Relaxed structures: Na2Be3S4

Biaxial strain was applied to Na2Be3S4 in the (0001) plane. Positive strain is tensile. Indices refer to the conventional cell of the ordered crystal (P-6m2). The atoms and the rest of the lattice relaxed, so that the only stress is the imposed one.

Na2Be3S4 (P-6m2), -1.2% biaxial strain in the (0001) plane, relaxed in PBEsol (VASP):
{"group": "P-6m2", "cell": {"a": 6.874, "c": 4.298}, "sites": [["Be", "3j", 0.1687, 0.3375, 0], ["Na", "1d", "1/3", "2/3", 0.5], ["Na", "1f", "2/3", "1/3", 0.5], ["S", "1a", 0, 0, 0], ["S", "3j", 0.5024, 0.0048, 0]]}

Na2Be3S4 (P-6m2), +1.2% biaxial strain in the (0001) plane, relaxed in PBEsol (VASP):
{"group": "P-6m2", "cell": {"a": 7.041, "c": 4.25}, "sites": [["Be", "3j", 0.1684, 0.3368, 0], ["Na", "1d", "1/3", "2/3", 0.5], ["Na", "1f", "2/3", "1/3", 0.5], ["S", "1a", 0, 0, 0], ["S", "3j", 0.0018, 0.5009, 0]]}

Na2Be3S4 (P-6m2), +2.4% biaxial strain in the (0001) plane, relaxed in PBEsol (VASP):
{"group": "P-6m2", "cell": {"a": 7.124, "c": 4.227}, "sites": [["Be", "3j", 0.1683, 0.3366, 0], ["Na", "1d", "1/3", "2/3", 0.5], ["Na", "1f", "2/3", "1/3", 0.5], ["S", "1a", 0, 0, 0], ["S", "3j", 0.0049, 0.5025, 0]]}

Na2Be3S4 (P-6m2), +2.4% biaxial strain in the (0001) plane, other dimensions held, relaxed in PBEsol (VASP):
{"group": "P-6m2", "cell": {"a": 7.124, "c": 4.272}, "sites": [["Be", "3j", 0.1684, 0.3369, 0], ["Na", "1d", "1/3", "2/3", 0.5], ["Na", "1f", "2/3", "1/3", 0.5], ["S", "1a", 0, 0, 0], ["S", "3j", 0.0048, 0.5024, 0]]}
